Relaxed surfaces of ZnB2O4 (I-4)

Miller indices refer to the conventional cell with roughly a = 4.2 Å, c = 6.5 Å. A slab's termination, or an adsorbate's site, needn't be the most stable one. Unless it was free, the lattice is the bulk crystal's, which may come from another functional.

A (211) slab (12 B, 24 O and 6 Zn atoms), relaxed in r2SCAN with the first 16 atoms held:
42
Lattice="4.4297 0 0 -1.5482 7.2479 0 0 0 24.7321" pbc="T T F"
O 1.256 3.598 10.536
Zn 2.437 0.792 10.583
O -1.132 6.247 11.086
O 0.631 1.368 11.165
O 3.46 3.224 11.353
B 0.444 2.802 11.486
B 0.222 0.183 11.938
O 3.249 0.37 12.342
Zn 2.882 4.812 12.39
O 0.86 3.019 12.892
O 1.076 5.388 12.972
O -0.525 7.244 13.159
B 0.889 6.822 13.293
B 0.667 4.203 13.745
O -0.737 4.39 14.149
Zn 0.444 1.584 14.196
O 2.738 0.967 7.2
Zn 0.098 0.674 7.478
O 0.909 5.355 7.521
O 0.983 2.373 7.722
B 2.229 1.921 8.007
B 0.697 6.248 8.447
Zn 0.374 3.902 8.648
O -0.6 6.787 8.76
O 2.874 2.256 9.226
O 3.075 4.6 9.371
O 1.589 6.566 9.487
B 2.935 6.011 9.709
B 2.644 3.442 10.166
O 1.275 7.01 14.685
O 3.092 2.156 14.869
O 1.471 3.982 14.951
B 2.897 3.602 15.153
B 2.663 0.922 15.612
O 1.221 1.096 15.959
Zn 0.709 5.295 16.218
O 3.388 4.036 16.454
B 0.323 0.278 16.65
O 3.459 0.635 16.76
O -0.782 6.281 17.051
B 2.828 5.077 17.219
O 1.689 5.075 17.826

A (121) slab (12 B, 24 O and 6 Zn atoms), relaxed in r2SCAN with the first 18 atoms held:
42
Lattice="4.4297 0 0 1.5482 7.2479 0 0 0 24.6916" pbc="T T F"
O 1.181 4.263 10.304
O 4.014 2.413 10.495
O 4.243 0.025 10.583
Zn 3.985 6.456 10.627
O 3.407 4.626 11.126
B 1.993 4.446 11.53
B 1.77 7.065 11.982
O 1.626 0.243 12.111
O 1.577 5.64 12.302
Zn 4.43 2.436 12.434
O 1.806 3.253 12.39
O 3.851 0.606 12.933
B 2.437 0.426 13.337
B 2.215 3.045 13.789
O 3.618 3.471 13.917
O 2.021 1.62 14.108
Zn 1.993 5.663 14.24
O 3.798 6.481 14.196
O 1.763 0.638 6.932
Zn 1.65 7.051 7.103
O 5.299 5.342 7.371
B 4.266 5.275 8.195
B 2.184 0.58 8.253
O 3.583 1.016 8.469
O 3.839 4.021 8.743
O 3.58 6.363 8.738
Zn 2.075 3.175 8.907
O 1.376 1.408 9.239
B 4.401 1.205 9.699
B 4.216 3.816 10.226
O 1.403 3.863 14.703
B 4.42 3.743 15.157
B 4.147 6.201 15.633
O 5.605 6.547 15.783
O 3.92 4.859 15.872
O 4.249 2.558 16.007
Zn 2.555 1.722 16.229
O 3.361 7.094 16.51
B 1.991 7.193 16.676
B 0.499 2.157 17.181
O 4.367 0.88 17.533
O 1.619 2.663 17.596
